Relaxed structures: amorphous SiO2/HfO2 with an oxide layer of 75% B and 25% Ac

Each slab has the added oxide between SiO2 below and HfO2 above. Learned potentials melted, quenched and relaxed it. DFT then relaxed only its middle, for up to 12 steps.

A slab (Ac2B6Hf24O108Si24), relaxed in r2SCAN:
164
Lattice="10.5 0 0 0 10.5 0 0 0 29" pbc="T T F"
O 2.996 5.014 5.062
O 5.246 6.572 5.402
O 5.366 3.873 5.463
Si 4.455 5.193 5.765
O 0.257 4.085 6.026
O 7.318 8.254 5.997
Si 1.819 4.564 6.129
O 7.016 1.911 6.201
O 10.146 8.079 6.351
Si 5.887 7.631 6.487
O 3.101 0.407 6.583
Si 5.922 2.995 6.723
O 2.465 3.141 6.65
O 4.772 8.794 6.74
O 1.563 6.036 6.793
Si 8.675 8.676 6.835
O 8.685 10.321 6.884
Si 8.118 1.306 7.235
Si 0.922 7.451 7.232
O 2.119 8.527 7.169
Si 3.167 1.871 7.331
O 9.255 2.443 7.346
Si 3.418 9.474 7.316
O 4.248 5.209 7.423
O 4.739 2.2 7.479
Si 10.026 3.853 7.479
O 6.521 4.073 7.814
O 9.201 5.213 7.88
O 6.17 6.789 7.861
Si 5.619 5.339 8.333
O 8.483 7.932 8.26
O 7.323 1.287 8.65
O 0.644 3.569 8.633
O 0.328 7.123 8.725
O 2.486 1.594 8.786
Si 9.276 6.598 8.779
O 3.622 9.763 8.918
Si 3.537 0.703 9.785
O 9.429 0.812 9.88
O 5.23 5.367 9.854
O 4.817 1.706 10.054
Si 7.826 0.976 10.155
Si 0.867 3.399 10.231
O 8.591 6.276 10.19
O 2.143 4.41 10.567
O 0.84 9.565 10.666
O 0.931 1.877 10.929
B 1.326 8.41 10.883
O 7.265 2.262 10.979
O 10.117 4.107 10.969
Si 10.497 0.542 11.055
O 1.834 7.263 11.057
O 7.396 10.212 11.078
O 3.14 0.277 11.288
Si 5.68 2.258 11.35
Si 5.26 5.323 11.463
Si 2.252 5.656 11.623
Si 8.088 6.62 11.706
O 5.364 3.766 11.849
O 6.504 6.262 11.907
O 3.802 5.857 11.998
O 8.544 8.127 11.982
O 9.647 0.071 12.341
Si 8.208 9.662 12.435
O 5.338 1.219 12.526
Si 10.137 4.649 12.505
O 1.093 5.408 12.706
O 8.924 5.672 12.702
Si 3.791 0.729 12.769
O 3.012 2.004 13.32
O 9.898 3.381 13.421
O 3.831 9.867 13.611
O 7.482 9.646 13.839
O 1.456 9.376 14.499
B 10.258 2.902 14.649
Si 3.034 9.033 14.754
O 3.441 7.505 14.866
O 1.052 2.82 15.045
Hf 3.25 3.186 14.983
O 5.06 4.278 15.1
O 9.727 9.64 15.108
B 0.508 9.949 15.335
O 2.611 4.962 15.383
O 9.336 2.506 15.556
O 4.7 1.775 15.833
Hf 8.032 8.989 15.789
O 6.029 7.024 15.941
O 8.345 7.031 15.86
Hf 4.252 5.918 15.956
Ac 6.951 2.837 16.25
B 7.203 6.392 16.244
O 3.355 9.686 16.223
O 0.811 0.294 16.382
O 6.682 10.102 16.799
B 3.911 1.648 16.927
O 2.774 2.459 16.875
O 7.219 5.207 16.976
Hf 0.508 2.418 17.053
B 2.985 8.897 17.262
O 10.339 4.21 17.635
O 1.737 8.605 17.719
O 9.211 8.944 17.805
O 4.272 5.215 17.891
O 9.444 1.319 17.995
O 4.262 0.951 18.055
O 3.996 8.378 18.064
Hf 0.35 10.136 18.383
Hf 5.676 9.688 18.45
O 1.359 1.404 18.646
O 7.047 2.843 18.69
O 6.652 7.878 18.896
Ac 6.665 5.291 19.347
Hf 0.052 4.875 19.423
Hf 8.309 1.605 19.582
O 1.638 3.734 19.581
Hf 3.226 4.856 19.595
O 1.669 6.375 19.565
Hf 8.395 8.517 19.58
O 7.149 10.367 19.579
Hf 3.018 1.228 19.724
Hf 2.742 8.091 19.724
O 1.806 9.878 19.885
O 9.241 6.597 19.968
O 4.181 3.101 20.135
O 4.321 10.111 20.148
O 9.627 10.153 20.13
O 9.451 3.272 20.175
O 4.269 6.614 20.21
O 2.991 1.409 21.795
O 8.242 1.409 21.784
O 2.992 4.888 21.794
O 8.243 4.887 21.786
O 3.005 8.398 21.79
O 8.255 8.398 21.781
O 0.272 1.4 21.991
O 5.52 1.4 21.99
O 0.272 4.893 21.991
O 5.521 4.893 21.99
O 0.283 8.396 21.981
O 5.531 8.397 21.978
Hf 4.404 3.147 22.281
Hf 9.655 3.146 22.274
Hf 4.416 6.646 22.272
Hf 9.668 6.644 22.268
Hf 4.415 10.147 22.274
Hf 9.668 10.147 22.266
Hf 1.746 1.397 23.382
Hf 6.999 1.399 23.373
Hf 1.747 4.893 23.381
Hf 6.999 4.893 23.374
Hf 1.754 8.395 23.375
Hf 7.005 8.396 23.366
O 3.05 6.645 23.745
O 8.3 6.645 23.736
O 3.05 10.149 23.746
O 8.301 10.149 23.735
O 0.598 3.146 23.804
O 3.042 3.149 23.763
O 5.851 3.148 23.803
O 8.292 3.148 23.753
O 0.609 6.649 23.799
O 5.86 6.651 23.794
O 0.608 10.143 23.797
O 5.861 10.144 23.796

A slab (Ac2B6Hf24O108Si24), relaxed in r2SCAN:
164
Lattice="10.5 0 0 0 10.5 0 0 0 29" pbc="T T F"
O 10.183 8.895 5.292
O 0.717 1.18 5.515
O 10.373 3.712 5.641
O 9.416 6.224 5.563
O 7.665 4.291 5.912
O 4.187 0.811 6.009
Si 0.645 10.102 5.987
O 5.076 3.48 6.055
Si 9.2 7.764 6.058
O 7.568 8.087 6.111
O 2.205 9.547 6.142
O 2.51 2.918 6.191
Si 9.216 4.729 6.216
Si 0.905 2.618 6.317
O 4.89 8.663 6.465
Si 3.995 2.358 6.583
O 5.842 6.102 6.622
Si 6.223 4.49 6.66
Si 3.746 9.859 6.683
Si 6.169 7.696 6.92
O 10.27 10.38 7.32
O 9.73 7.758 7.592
O 9.373 4.705 7.847
O 0.59 2.769 7.937
O 4.166 2.169 8.204
O 6.368 3.982 8.188
Si 9.988 9.17 8.334
O 3.679 10.112 8.303
O 6.127 0.39 8.485
O 6.428 7.874 8.544
O 3.858 5 8.809
Si 10.389 3.931 8.859
Si 4.596 0.791 8.966
O 0.977 9.071 8.954
O 8.571 9.499 9.011
Si 7.551 0.293 9.258
O 8.274 1.74 9.293
Si 5.354 4.568 9.335
O 1.192 4.768 9.294
Si 2.594 5.319 9.791
O 2.338 6.906 9.78
Si 6.792 7.249 10.013
O 5.923 5.877 10.121
O 9.728 3.472 10.242
O 8.326 6.768 10.238
Si 1.457 8.173 10.245
O 5.091 3.392 10.416
O 4.231 0.643 10.527
O 7.019 0.276 10.753
Si 8.652 2.394 10.765
O 0.022 7.974 10.953
O 6.47 8.328 11.217
O 3.013 4.695 11.294
Si 9.435 6.868 11.428
O 2.443 8.721 11.412
O 9.328 1.284 11.714
O 7.531 3.178 11.677
Si 4.252 3.717 11.778
O 10.265 5.593 11.867
Si 6.791 9.767 11.953
Si 4.237 0.719 12.139
O 3.905 2.269 12.446
B 9.213 0.303 12.712
O 5.351 4.427 12.729
O 5.548 10.485 12.717
O 8.711 7.515 12.752
Si 6.897 3.958 12.949
Si 2.973 8.766 12.933
O 8.091 10.002 12.87
O 3.074 10.438 13.029
O 4.421 8.052 13.203
O 7.748 5.276 13.31
O 10.251 0.163 13.527
Ac 0.82 5.63 13.932
Si 7.873 6.768 13.911
O 2.462 3.779 14.006
O 2.022 8.115 14.064
O 6.988 3.073 14.316
B 5.042 7.43 14.294
O 6.442 7.405 14.259
Ac 1.282 1.484 14.493
O 10.244 3.471 14.996
O 9.013 6.689 15.123
B 2.991 4.113 15.215
O 4.307 6.927 15.331
B 7.184 3.752 15.478
O 4.229 3.873 15.68
O 6.614 4.908 15.919
O 2.116 4.847 16.03
O 1.339 10.025 15.96
B 9.575 3.712 16.127
Hf 2.646 8.395 16.08
O 4.14 9.654 16.093
O 0.579 7.007 16.325
B 9.715 6.96 16.306
O 8.214 3.369 16.352
Hf 4.633 5.314 17.036
O 9.966 4.598 17.131
O 10.215 1.704 17.444
O 3.021 6.818 17.535
O 8.995 6.985 17.469
O 2.755 1.456 17.647
O 6.047 1.175 17.664
O 6.169 6.643 17.657
Hf 4.393 0.149 17.791
Hf 0.976 0.203 17.809
Hf 7.688 5.17 17.834
Hf 1.361 5.31 17.875
O 2.525 9.311 18.114
O 5.879 4.129 18.267
O 3.186 4.372 18.355
O 10.485 9.351 18.746
O 8.183 3.693 19.1
O 4.76 9.107 19.102
Hf 6.437 2.359 19.173
Hf 9.742 2.463 19.232
O 0.888 3.798 19.203
Hf 2.664 2.654 19.283
Hf 2.972 7.792 19.325
Hf 6.24 7.762 19.304
Hf 9.406 7.909 19.302
O 7.797 8.948 19.301
O 1.107 6.68 19.498
O 1.071 1.261 19.744
O 4.464 1.563 19.705
O 7.911 6.326 19.705
O 8.092 1.292 19.781
O 4.499 6.573 19.815
O 2.756 2.436 21.393
O 6.256 2.434 21.394
O 9.762 2.438 21.395
O 2.755 7.686 21.392
O 6.259 7.683 21.389
O 9.767 7.688 21.392
O 2.753 5.158 21.59
O 6.255 5.156 21.586
O 9.756 5.159 21.586
O 2.757 10.409 21.593
O 6.256 10.406 21.587
O 9.758 10.409 21.592
Hf 1.007 1.024 21.879
Hf 4.506 1.022 21.878
Hf 8.006 1.021 21.879
Hf 1.005 6.276 21.876
Hf 4.504 6.271 21.872
Hf 8.005 6.271 21.874
Hf 2.752 3.686 22.979
Hf 6.253 3.684 22.978
Hf 9.756 3.688 22.979
Hf 2.757 8.935 22.978
Hf 6.256 8.932 22.976
Hf 9.759 8.937 22.98
O 8.002 2.389 23.35
O 4.507 7.637 23.345
O 8.007 7.639 23.345
O 1.006 2.394 23.352
O 4.504 2.389 23.351
O 1.002 4.836 23.405
O 4.504 4.83 23.4
O 8.004 4.832 23.401
O 1.006 7.642 23.352
O 1.008 10.084 23.409
O 4.508 10.079 23.403
O 8.005 10.081 23.404

A slab (Ac2B6Hf24O108Si24), relaxed in r2SCAN:
164
Lattice="10.5 0 0 0 10.5 0 0 0 29" pbc="T T F"
O 1.71 0.561 5.243
O 2.025 3.406 5.37
O 2.77 6.049 5.632
O 9.518 6.581 5.622
O 8.828 3.955 5.681
O 4.935 7.755 5.745
O 10.242 9.147 5.716
O 2.35 8.626 5.75
Si 1.447 2 5.963
O 10.325 1.927 6.086
Si 1.227 9.735 6.086
O 7.623 1.511 6.191
Si 3.375 7.465 6.201
Si 2.111 4.739 6.346
O 7.717 8.217 6.297
Si 9.323 7.994 6.405
Si 8.882 2.516 6.458
Si 9.522 5.212 6.465
Si 6.15 8.318 6.717
O 0.576 4.932 6.845
O 5.924 9.937 6.809
Si 6.875 0.625 7.357
O 2.175 1.933 7.421
O 3.033 4.495 7.642
O 1.116 10.161 7.675
O 8.635 5.38 7.832
O 3.365 7.484 7.826
O 9.944 7.774 7.911
O 8.842 2.826 8.056
O 5.944 7.46 8.097
O 8.086 10.448 8.202
O 5.98 1.523 8.349
Si 1.67 0.915 8.573
Si 8.258 4.146 8.808
Si 4.543 7.228 8.915
O 6.67 3.954 9.031
O 3.293 0.591 9.07
Si 3.322 4.339 9.195
Si 4.652 1.46 9.367
O 4.224 5.678 9.53
Si 10.203 8.065 9.467
O 4.209 3.033 9.571
O 1.004 1.655 9.811
Si 8.354 10.464 9.814
O 1.249 8.174 10.004
O 9.608 9.476 9.983
O 2.002 4.087 10.162
O 9.603 6.781 10.161
O 4.512 8.154 10.19
O 9.1 4.206 10.264
O 8.696 1.429 10.411
O 7.099 9.837 10.611
O 5.193 1.047 10.86
Si 1.394 2.779 10.961
Si 8.939 2.765 11.294
Si 9.09 5.759 11.271
Ac 5.899 4.415 11.433
O 7.568 5.984 11.542
Si 1.652 8.676 11.481
O 1.913 10.306 11.652
Si 6.016 10.395 11.682
O 10.487 2.826 11.755
Si 4.437 7.816 11.811
O 2.826 7.823 12.114
O 2.35 2.464 12.266
O 7.791 3.13 12.272
O 4.964 6.432 12.309
O 5.121 9.21 12.327
O 10.136 5.58 12.429
O 0.472 8.918 12.662
B 0.971 10.226 12.683
O 6.775 0.55 12.962
O 0.725 0.715 13.569
Si 1.605 2.117 13.707
O 0.824 3.308 14.416
Si 6.65 10.468 14.475
Ac 0.268 5.815 14.649
O 7.256 8.988 14.586
O 5.081 0.134 14.871
O 2.637 1.808 14.962
O 2.625 7.503 15.018
O 5.545 6.442 15.431
B 1.837 8.472 15.5
O 7.338 0.979 15.612
O 0.491 8.355 15.646
O 8.557 6.043 15.671
Hf 7.101 7.471 15.878
O 2.515 4.833 15.953
O 2.287 9.708 16.044
Hf 3.747 0.579 16.141
Hf 3.775 6.319 16.222
Hf 1.57 3.19 16.526
O 10.212 4.014 16.545
B 7.988 0.511 16.689
O 8.932 10.056 16.657
O 5.992 8.937 17.007
Hf 0.347 9.897 17.032
O 3.508 2.19 17.379
O 0.632 1.349 17.5
Hf 8.961 5.162 17.559
O 0.058 6.329 17.737
O 3.345 7.553 17.708
O 7.616 6.864 17.794
O 7.728 1.024 18.011
O 6.933 4.226 18.023
O 4.685 5.353 17.972
O 4.44 10.442 18.043
B 5.281 9.315 18.073
B 5.606 4.43 18.383
O 1.533 3.631 18.57
O 0.559 9.047 18.73
B 8.319 0.206 19.067
O 9.146 3.504 19.156
O 8.136 9.423 19.215
Hf 4.032 1.701 19.285
O 5.263 3.436 19.299
O 5.365 8.586 19.262
Hf 0.454 2.32 19.36
Hf 4.074 6.902 19.39
Hf 0.46 7.211 19.393
Hf 7.309 2.661 19.483
Hf 7.314 7.641 19.538
O 9.041 1.023 19.905
O 5.874 1.129 19.985
O 2.194 1.208 19.951
O 5.878 6.216 20.045
O 2.21 6.38 19.98
O 9.111 6.521 19.959
O 0.448 2.3 21.605
O 3.954 2.296 21.611
O 7.455 2.303 21.616
O 0.453 7.546 21.601
O 3.963 7.544 21.606
O 7.469 7.551 21.61
O 0.458 5.018 21.802
O 3.959 5.017 21.807
O 7.458 5.024 21.813
O 0.456 10.272 21.795
O 3.961 10.269 21.798
O 7.459 10.273 21.805
Hf 2.207 0.884 22.084
Hf 5.71 0.887 22.096
Hf 9.207 0.891 22.09
Hf 2.208 6.13 22.088
Hf 5.71 6.135 22.095
Hf 9.211 6.139 22.092
Hf 0.455 3.547 23.194
Hf 3.955 3.546 23.198
Hf 7.456 3.553 23.203
Hf 0.459 8.8 23.185
Hf 3.961 8.798 23.189
Hf 7.464 8.801 23.195
O 2.2 2.25 23.559
O 5.702 2.253 23.572
O 9.207 2.258 23.568
O 2.206 4.694 23.622
O 5.703 4.697 23.627
O 9.209 4.701 23.623
O 2.209 7.503 23.554
O 5.714 7.504 23.565
O 9.219 7.507 23.567
O 2.21 9.944 23.609
O 5.709 9.944 23.619
O 9.212 9.951 23.616

A slab (Ac2B6Hf24O108Si24), relaxed in r2SCAN:
164
Lattice="10.5 0 0 0 10.5 0 0 0 29" pbc="T T F"
O 8.546 9.016 5.226
O 9.991 1.163 5.423
O 8.214 6.169 5.455
O 1.482 3.083 5.851
O 9.409 3.753 5.868
Si 7.879 7.685 5.989
Si 9.007 10.452 5.977
O 6.736 4.058 6.051
O 2.165 5.665 6.135
O 6.249 7.796 6.144
O 7.59 0.715 6.194
Si 10.462 2.546 6.212
Si 8.198 4.75 6.298
O 3.49 7.952 6.438
O 4.088 3.887 6.472
Si 2.477 4.132 6.619
O 5.176 10.099 6.66
Si 4.969 8.501 6.883
Si 2.273 7.023 7.033
Si 5.566 3.624 7.1
O 0.841 7.789 7.082
Si 6.334 0.602 7.213
O 9.816 9.944 7.302
O 5.664 2.043 7.413
O 8.616 7.689 7.427
O 10.492 2.224 7.795
Si 10.016 8.405 7.803
O 8.33 4.993 7.915
O 2.137 4.033 8.204
O 5.89 4.426 8.499
O 4.992 8.235 8.471
O 6.987 0.029 8.578
O 2.608 6.528 8.558
Si 1.244 2.727 8.768
O 2.354 1.532 8.958
Si 7.31 4.896 9.179
O 10.192 8.411 9.407
O 6.945 6.524 9.481
Si 5.737 7.552 9.743
O 4.826 0.663 9.998
O 0.459 3.11 10.127
Si 3.009 6.615 10.094
Si 6.314 10.467 10.104
O 2.421 8.122 10.214
Si 3.339 1.286 10.252
O 4.584 6.672 10.471
O 7.933 4.509 10.605
O 6.201 8.893 10.575
O 3.503 2.792 10.855
O 2.431 5.328 10.942
Si 9.946 8.267 10.993
O 2.48 0.213 11.144
O 7.259 0.744 11.194
O 9.51 6.72 11.26
Si 2.231 9.132 11.427
O 8.843 9.335 11.522
Si 0.069 2.941 11.698
Si 2.803 3.953 11.765
Si 8.706 5.389 11.816
O 9.759 1.527 11.884
O 0.717 8.781 11.888
Si 8.594 0.371 12.101
O 9.739 4.211 12.292
O 1.516 3.178 12.435
O 3.383 8.606 12.4
O 3.821 4.444 12.943
O 7.907 5.861 13.118
O 4.735 2.328 13.363
O 4.634 0.071 13.555
O 8.383 0.081 13.679
B 4.645 3.647 13.675
Si 3.931 9.139 13.792
B 4.454 1.271 14.16
Ac 7.475 8.195 14.279
O 5.039 8.135 14.409
O 5.422 4.107 14.698
O 2.699 9.096 14.842
O 8.768 2.568 14.982
O 3.948 1.458 15.422
Ac 8.85 4.761 15.399
O 9.413 7.289 15.507
Hf 8.81 0.799 15.723
O 3.84 6.033 15.732
Si 5.184 5.201 15.86
O 6.554 6.111 15.943
O 7.358 9.912 16.108
Hf 3.692 7.962 16.162
O 0.049 0.134 16.293
B 3.852 0.533 16.445
O 0.893 6.36 16.439
B 10.367 7.331 16.47
O 4.621 9.907 16.457
B 1.023 5.263 17.313
O 5.194 4.479 17.361
O 2.95 0.748 17.482
O 10.341 8.228 17.512
O 8.177 1.605 17.617
O 10.346 4.584 17.56
O 5.123 7.867 17.675
O 2.502 8.401 17.708
O 2.228 4.837 17.752
O 7.73 4.597 17.856
Hf 6.321 9.671 17.86
Hf 1.08 9.967 17.879
O 5.585 1.135 18.017
O 7.617 7.974 17.96
Hf 6.479 6.309 18.175
Hf 6.428 2.905 18.273
O 0.569 1.432 18.514
Hf 3.905 0.984 19.345
B 0.888 2.472 19.306
Hf 3.491 4.712 19.276
Hf 9.114 8.096 19.316
Hf 9.066 1.127 19.372
Hf 9.192 4.757 19.359
O 4.883 6.188 19.416
Hf 3.639 8.048 19.378
O 10.161 9.848 19.384
O 4.745 2.989 19.454
O 10.143 6.432 19.531
O 4.896 9.719 19.474
O 7.634 10.048 19.612
O 2.17 2.79 19.72
O 7.619 2.824 19.847
O 7.63 6.288 19.841
O 2.383 9.952 19.775
O 10.249 3.024 19.856
O 2.447 6.424 19.883
O 3.519 1.142 21.456
O 8.771 1.145 21.465
O 3.518 4.646 21.458
O 8.768 4.647 21.465
O 3.52 8.145 21.456
O 8.771 8.143 21.463
O 0.992 1.149 21.656
O 6.244 1.151 21.655
O 0.99 4.649 21.653
O 6.243 4.651 21.656
O 0.993 8.148 21.655
O 6.244 8.151 21.658
Hf 2.106 2.9 21.941
Hf 7.358 2.9 21.948
Hf 2.107 6.399 21.941
Hf 7.358 6.4 21.95
Hf 2.108 9.899 21.941
Hf 7.359 9.9 21.949
Hf 4.771 1.148 23.041
Hf 10.023 1.149 23.048
Hf 4.771 4.649 23.042
Hf 10.023 4.649 23.047
Hf 4.771 8.149 23.043
Hf 10.023 8.148 23.047
O 3.476 2.897 23.411
O 8.728 2.9 23.421
O 3.478 6.4 23.413
O 8.729 6.401 23.423
O 3.478 9.897 23.414
O 8.729 9.896 23.422
O 0.669 2.9 23.469
O 5.917 2.899 23.469
O 0.671 6.398 23.468
O 5.918 6.399 23.47
O 0.67 9.9 23.468
O 5.918 9.901 23.469

A slab (Ac2B6Hf24O108Si24), relaxed in r2SCAN:
164
Lattice="10.5 0 0 0 10.5 0 0 0 29" pbc="T T F"
O 1.194 2.421 5.201
O 9.444 0.815 5.561
O 3.773 2.955 5.626
O 1.853 4.984 5.584
O 1.628 7.661 5.679
O 5.391 8.342 5.835
Si 2.246 3.444 5.919
O 3.962 6.274 5.905
O 7.312 9.922 5.86
O 5.031 0.62 5.975
Si 0.433 1.247 6.023
O 1.341 10.381 5.98
O 9.752 8.802 6.149
Si 2.404 6.354 6.274
O 6.418 5.698 6.406
Si 0.856 8.887 6.417
Si 5.823 9.786 6.449
Si 8.786 10.09 6.412
Si 4.861 2.137 6.533
O 6.269 3.005 6.545
Si 5.295 6.881 6.549
Si 6.443 4.4 7.398
O 0.125 1.775 7.526
O 2.088 3.343 7.518
O 2.34 6.485 7.903
O 1.108 8.76 8.015
O 8.699 10.322 8.028
O 4.353 1.982 8.085
O 5.719 9.681 8.077
O 5.27 7.155 8.15
O 5.158 4.375 8.394
O 7.704 4.504 8.429
Si 0.986 2.712 8.506
Si 1.553 7.498 8.916
Si 5.941 8.342 9.006
Si 5.018 2.938 9.191
O 0.121 3.906 9.153
O 7.552 8.249 9.206
Si 8.436 9.599 9.431
O 0.335 6.595 9.504
O 1.627 1.83 9.68
O 6.526 2.666 9.655
Si 7.572 3.963 10.044
Si 10.44 5.163 10.133
O 2.37 8.219 10.111
O 7.67 0.235 10.284
O 9.732 9.182 10.319
O 4.042 2.708 10.448
O 5.307 8.525 10.477
O 8.887 5.127 10.624
Si 2.748 1.812 10.837
O 6.429 4.821 10.995
O 3.064 0.249 11.101
O 8.42 2.837 11.091
Si 8.12 1.259 11.448
O 0.971 4.955 11.4
Si 2.498 9.235 11.379
O 3.662 4.974 11.93
Si 10.017 9.581 11.872
O 9.497 0.608 12.087
O 2.2 2.69 12.102
Si 5.279 5.189 12.121
Si 5.104 8.316 12.086
O 1.09 9.429 12.137
Si 2.201 4.31 12.248
O 5.554 6.776 12.385
O 3.517 8.485 12.375
O 6.965 1.221 12.538
O 9.256 8.515 12.846
O 5.806 9.463 12.973
Ac 8.325 4.8 13.201
O 5.845 4.3 13.356
Si 6.275 0.352 13.714
O 1.706 4.57 13.777
B 9.222 8.107 14.153
O 5.269 1.454 14.364
O 7.889 2.696 14.543
O 8.501 6.965 14.473
B 1.849 5.367 14.848
O 2.516 6.492 14.944
O 7.243 10.388 14.934
O 5.537 7.324 15.11
O 9.939 8.718 15.145
Hf 5.872 3.23 15.152
O 9.849 3.728 15.27
B 8.876 2.706 15.454
O 7.163 4.877 15.627
O 4.418 4.452 15.835
O 3.127 1.92 16.132
O 1.272 4.829 16.077
Hf 7.113 6.763 16.133
Hf 3.949 7.124 16.206
B 10.453 4.388 16.314
O 9.004 1.832 16.478
B 9.6 8.386 16.458
O 3.308 8.936 16.553
O 8.197 8.598 16.788
Hf 7.332 0.265 16.861
Hf 2.997 3.699 16.929
Hf 2.658 0.226 17.01
O 6.278 2.177 17.054
O 0.735 0.214 17.22
O 10.358 7.858 17.395
O 9.861 4.621 17.487
O 5.578 6.86 17.532
O 5.793 9.94 17.773
O 1.367 2.843 18
O 3.18 5.897 17.957
B 8.557 4.738 18.089
O 8.036 5.998 18.117
Hf 10.19 1.45 18.228
O 8.638 0.212 18.496
O 4.015 3.186 18.612
O 8.036 3.597 18.645
O 3.239 0.509 18.894
Hf 6.104 2.873 18.963
Ac 8.846 8.26 19.303
Hf 5.101 6.498 19.359
Hf 4.788 9.843 19.446
Hf 1.982 6.605 19.494
O 3.547 7.889 19.599
Hf 2.329 2.686 19.727
O 5.858 1.125 19.931
O 5.814 4.69 19.911
O 0.79 1.356 19.971
O 1.65 4.626 20.012
O 0.668 7.926 19.97
O 6.111 8.139 19.964
O 4.566 2.873 21.614
O 9.816 2.874 21.613
O 4.564 6.376 21.613
O 9.814 6.376 21.612
O 4.564 9.873 21.612
O 9.815 9.876 21.611
O 1.843 2.867 21.809
O 7.093 2.869 21.81
O 1.843 6.366 21.808
O 7.093 6.366 21.811
O 1.843 9.867 21.809
O 7.093 9.867 21.808
Hf 0.73 1.117 22.098
Hf 5.98 1.117 22.096
Hf 0.73 4.617 22.097
Hf 5.98 4.619 22.098
Hf 0.731 8.117 22.095
Hf 5.98 8.117 22.097
Hf 3.316 2.866 23.199
Hf 8.567 2.868 23.199
Hf 3.315 6.366 23.198
Hf 8.567 6.367 23.197
Hf 3.316 9.866 23.197
Hf 8.566 9.867 23.198
O 2.171 1.116 23.623
O 4.612 1.119 23.569
O 7.421 1.117 23.622
O 9.862 1.122 23.571
O 2.17 4.616 23.623
O 4.611 4.621 23.57
O 7.421 4.617 23.626
O 9.862 4.622 23.567
O 2.171 8.116 23.621
O 4.611 8.122 23.57
O 7.421 8.117 23.622
O 9.862 8.122 23.568

A slab (Ac2B6Hf24O108Si24), relaxed in r2SCAN:
164
Lattice="10.5 0 0 0 10.5 0 0 0 29" pbc="T T F"
O 4.05 3.231 5.296
O 6.595 4.036 5.369
O 1.349 4.02 5.549
O 7.47 6.649 5.559
O 6.12 1.372 5.706
O 5.039 7.69 5.714
O 3.249 5.728 5.779
Si 5.555 2.891 5.881
O 6.96 9.418 5.916
Si 2.902 4.169 6.029
O 9.084 4.483 5.968
Si 7.578 5.099 6.133
Si 6.583 7.89 6.196
O 8.576 0.774 6.388
Si 0.034 3.964 6.533
Si 3.808 7.034 6.543
Si 7.029 0.372 6.642
O 2.605 8.134 6.653
O 0.008 2.388 6.921
O 0.534 10.145 6.885
Si 9.966 0.881 7.198
O 5.448 2.96 7.487
Si 1.488 8.949 7.539
O 2.979 3.756 7.62
O 0.316 5.029 7.725
O 6.995 5.216 7.668
O 6.71 7.757 7.82
O 4.504 6.445 7.917
O 0.514 7.755 8.095
O 6.599 0.377 8.266
Si 4.164 3.02 8.444
Si 6.077 6.374 8.387
O 2.411 9.719 8.624
O 9.461 0.794 8.727
Si 0.559 6.25 8.736
O 3.743 1.508 8.853
Si 2.725 0.497 9.493
O 7.575 2.664 9.485
O 1.372 1.393 9.63
Si 6.952 1.216 9.651
O 4.22 3.832 9.808
O 1.728 6.08 9.847
O 9.879 6.145 9.888
O 6.259 6.087 9.967
Si 10.319 0.982 10.15
O 5.613 1.437 10.595
O 7.826 0.234 10.682
Ac 2.111 3.633 10.842
O 3.389 0.086 10.893
O 9.971 2.315 10.941
Ac 8.414 4.171 11.029
O 0.228 10.13 10.981
Si 0.62 6.269 11.28
O 4.387 7.429 11.265
Si 5.809 6.676 11.42
Si 4.728 0.601 11.648
O 0.069 7.703 11.832
O 0.121 4.838 11.861
O 7.105 7.483 11.882
O 2.131 6.156 12.193
Si 0.732 9.147 12.187
O 5.746 9.963 12.2
Si 7.338 10.396 12.204
O 2.331 8.753 12.311
Si 3.176 7.384 12.382
O 5.64 5.452 12.512
O 4.187 1.465 12.903
B 7.955 7.901 12.915
O 8.251 9.252 12.862
O 7.45 1.27 13.087
O 2.23 2.834 13.06
B 3.167 1.983 13.621
O 0.465 9.951 13.559
O 3.969 7.052 13.764
O 8.443 7.08 13.828
Si 4.936 5.747 13.992
O 4.123 4.435 14.455
Si 7.343 1.438 14.718
Hf 2.106 4.054 14.826
B 0.495 9.555 14.888
O 3.062 1.901 14.999
O 8.551 2.417 15.1
O 6.023 6.177 15.101
O 5.962 2.126 15.162
O 9.357 4.969 15.24
O 0.083 8.332 15.238
O 7.407 10.44 15.319
O 1.657 5.778 15.498
O 0.501 2.939 15.651
Hf 9.255 6.964 15.719
O 0.945 10.46 15.821
Si 9.446 3.514 15.867
B 8.039 9.75 16.332
O 7.947 8.385 16.404
Hf 4.62 2.626 16.472
Hf 1.603 1.508 16.751
O 2.74 3.674 16.765
Hf 5.924 6.286 17.026
O 5.206 4.45 17.268
O 8.727 10.477 17.26
O 3.464 0.978 17.386
O 9.113 3.527 17.448
O 0.043 6.67 17.42
O 3.952 6.788 17.356
Hf 1.998 5.729 17.463
O 7.893 5.99 17.498
O 5.571 2.175 18.235
O 0.453 1.64 18.4
O 6.079 7.772 18.676
O 1.136 4.512 18.77
B 7.873 5.518 18.781
O 6.246 10.113 18.879
Hf 9.459 0.237 19.025
O 1.987 7.146 18.994
B 6.848 8.915 19.048
Hf 4.493 0.55 19.134
Hf 10.052 3.48 19.155
O 0.271 9.283 19.164
O 6.688 5.079 19.311
Hf 0.066 7.401 19.255
Hf 4.05 7.404 19.274
Hf 5.076 3.847 19.358
O 8.999 5.524 19.605
O 8.15 8.916 19.597
O 3.792 5.408 19.712
O 3.573 9.271 19.719
O 8.747 1.996 19.818
O 3.682 2.243 19.857
O 4.741 0.312 21.409
O 9.99 0.313 21.403
O 4.738 3.808 21.41
O 9.988 3.81 21.405
O 4.736 7.306 21.404
O 9.986 7.308 21.398
O 2.211 0.311 21.603
O 7.458 0.308 21.6
O 2.208 3.809 21.604
O 7.457 3.807 21.602
O 2.205 7.309 21.593
O 7.456 7.308 21.592
Hf 3.325 2.061 21.894
Hf 8.574 2.058 21.887
Hf 3.322 5.561 21.888
Hf 8.572 5.559 21.881
Hf 3.322 9.058 21.885
Hf 8.572 9.058 21.88
Hf 0.736 0.308 22.991
Hf 5.987 0.306 22.994
Hf 0.733 3.809 22.993
Hf 5.986 3.807 22.995
Hf 0.733 7.308 22.985
Hf 5.985 7.306 22.988
O 1.879 2.059 23.417
O 4.688 2.061 23.374
O 7.131 2.055 23.414
O 9.936 2.061 23.365
O 1.878 5.562 23.411
O 4.686 5.562 23.365
O 7.13 5.559 23.409
O 9.935 5.564 23.361
O 1.88 9.056 23.41
O 4.688 9.057 23.36
O 7.131 9.054 23.41
O 9.937 9.06 23.355
